Relaxed point defects in AlGa2N3 (P-4m2)

Each is one defect in a periodic cell, named by the atoms that it adds and removes. Nearby atoms may have rearranged, and its site needn't be the most stable one. Unless it was free, the lattice is the bulk crystal's, which may come from another functional.

Al in place of one N atom (Al33Ga64N95, charge -1, atomic moments summing to 0.7 μB), loosely relaxed in r2SCAN:
192
Lattice="6.3042 6.3042 0 -6.3042 6.3042 0 0 0 26.7004" pbc="T T T"
Al 0.012 1.576 1.054
Al -3.14 4.728 1.056
Al 0.011 4.727 1.055
Al 3.164 4.727 1.056
Al -3.141 7.88 1.055
Al 0.011 7.88 1.054
Al 3.164 7.88 1.055
Al 0.011 11.033 1.055
N -1.561 1.576 2.103
N -4.715 4.729 2.104
N -1.562 4.727 2.105
N 1.589 4.726 2.104
N -4.715 7.879 2.102
N -1.563 7.88 2.103
N 1.589 7.879 2.101
N -1.562 11.032 2.105
Al 1.597 3.149 3.17
Al -1.555 3.15 3.17
Al -4.707 6.305 3.17
Al -1.556 6.304 3.17
Al 1.595 6.304 3.167
Al 4.749 6.305 3.171
Al -1.556 9.455 3.17
Al 1.595 9.455 3.166
N -3.132 3.147 4.196
N 0.024 3.15 4.202
N -6.28 6.304 4.202
N -3.13 6.305 4.202
N 0.023 6.305 4.2
N 3.172 6.306 4.197
N -3.13 9.453 4.201
N 0.023 9.453 4.2
Ga 0.029 1.575 5.363
Ga -3.118 4.723 5.352
Ga 0.032 4.728 5.358
Ga 3.185 4.729 5.351
Ga -3.115 7.879 5.365
Ga 0.033 7.879 5.359
Ga 3.174 7.879 5.357
Ga 0.032 11.03 5.358
N -1.555 1.575 6.472
N -4.688 4.704 6.472
N -1.545 4.725 6.467
N 1.616 4.748 6.473
N -4.693 7.879 6.478
N -1.531 7.878 6.486
N 1.605 7.879 6.494
N -1.546 11.03 6.465
Ga -1.548 3.148 7.618
Ga 1.636 3.169 7.613
Ga -4.667 6.284 7.61
Ga -1.515 6.295 7.63
Ga 1.615 6.306 7.645
Ga 4.753 6.303 7.614
Ga -1.515 9.461 7.63
Ga 1.615 9.451 7.645
N 0.027 3.187 8.692
N -3.083 6.281 8.716
N -3.083 9.479 8.717
N 0.025 12.564 8.684
N -3.105 3.13 8.778
N 0.049 6.288 8.78
N 3.199 6.326 8.778
N 0.049 9.467 8.779
Ga 0.405 1.565 9.776
Ga -3.119 4.739 9.87
Ga 0.037 4.682 9.923
Ga 3.185 4.718 9.87
Ga 0.051 7.878 9.903
Ga 0.036 11.074 9.92
Ga -3.225 7.882 9.96
Ga 3.201 7.881 9.954
N -4.677 4.718 11.043
N 1.628 4.738 11.046
N -1.482 7.88 11.044
N -1.568 4.745 11.056
N 1.601 7.88 11.086
N -1.567 11.018 11.055
N 4.614 7.884 11.286
Ga 1.921 2.982 11.963
Ga -4.396 6.474 11.958
Al 0.006 1.583 12.173
Ga -1.538 6.333 12.189
Ga 1.536 6.285 12.207
Ga -1.537 9.429 12.188
Ga 1.535 9.477 12.206
Ga -1.808 3.292 12.266
Ga 4.501 6.169 12.263
N -0.207 3.061 13.417
N -3.07 6.279 13.402
N -0.007 6.283 13.376
N 3.025 6.283 13.445
N 6.104 6.399 13.413
N -3.064 9.488 13.407
N -0.007 9.48 13.376
N 3.021 9.482 13.447
Ga -0.042 4.686 14.481
Ga 3.114 4.706 14.545
Ga -3.193 4.756 14.544
Ga -3.176 7.883 14.474
Ga -0.033 7.882 14.495
Ga 3.085 7.882 14.531
Ga -0.041 11.078 14.481
Ga -0.104 1.577 14.711
N 1.557 1.578 15.673
N -1.603 4.721 15.676
N 1.521 4.703 15.659
N 4.703 4.74 15.677
N -1.604 7.881 15.654
N 1.517 7.882 15.675
N 1.521 11.062 15.66
N 4.61 7.881 15.752
Ga -1.628 3.176 16.829
Ga 1.552 3.153 16.807
Ga -4.752 6.308 16.808
Ga -1.598 6.31 16.779
Ga 1.529 6.294 16.78
Ga 4.677 6.284 16.83
Ga -1.597 9.454 16.778
Ga 1.529 9.471 16.78
N -0.03 3.151 17.944
N 3.133 3.152 17.935
N -3.172 6.307 17.936
N -0.032 6.304 17.938
N 3.096 6.294 17.947
N 6.275 6.309 17.945
N -0.032 9.459 17.938
N 3.096 9.469 17.947
Ga -0.022 1.578 19.069
Ga -3.178 4.737 19.068
Ga -0.021 4.732 19.064
Ga 3.127 4.722 19.068
Ga -3.169 7.882 19.062
Ga -0.022 7.882 19.059
Ga 3.119 7.882 19.06
Ga -0.021 11.031 19.064
N 1.559 1.577 20.203
N -1.597 4.729 20.202
N 1.553 4.726 20.206
N 4.707 4.729 20.202
N -1.595 7.881 20.202
N 1.551 7.881 20.205
N 4.702 7.881 20.198
N 1.554 11.036 20.206
Ga -1.59 3.153 21.331
Ga 1.563 3.151 21.335
Ga -4.741 6.307 21.335
Ga -1.587 6.306 21.333
Ga 1.563 6.305 21.333
Ga 4.714 6.306 21.331
Ga -1.588 9.456 21.333
Ga 1.563 9.458 21.333
N -0.012 3.151 22.48
N 3.142 3.152 22.48
N -3.162 6.305 22.48
N -0.011 6.305 22.48
N 3.141 6.305 22.48
N 6.292 6.306 22.479
N -0.011 9.457 22.48
N 3.141 9.457 22.48
Al -0.006 1.576 23.524
Al -3.157 4.728 23.523
Al -0.006 4.728 23.523
Al 3.147 4.728 23.523
Al -3.157 7.881 23.524
Al -0.005 7.881 23.524
Al 3.147 7.88 23.523
Al -0.006 11.033 23.523
N 1.573 1.576 24.579
N -1.579 4.728 24.578
N 1.573 4.728 24.578
N 4.725 4.728 24.578
N -1.579 7.88 24.579
N 1.573 7.88 24.579
N 4.724 7.88 24.579
N 1.573 11.033 24.578
Al -1.573 3.152 25.639
Al 1.579 3.152 25.639
Al -4.725 6.304 25.639
Al -1.573 6.304 25.639
Al 1.579 6.304 25.639
Al 4.731 6.304 25.639
Al -1.573 9.457 25.639
Al 1.579 9.457 25.639
N -3.147 3.152 26.692
N 0.005 3.152 26.691
N -6.299 6.304 26.691
N -3.147 6.304 26.691
N 0.005 6.303 26.691
N 3.157 6.303 26.692
N -3.147 9.456 26.691
N 0.005 9.457 26.691
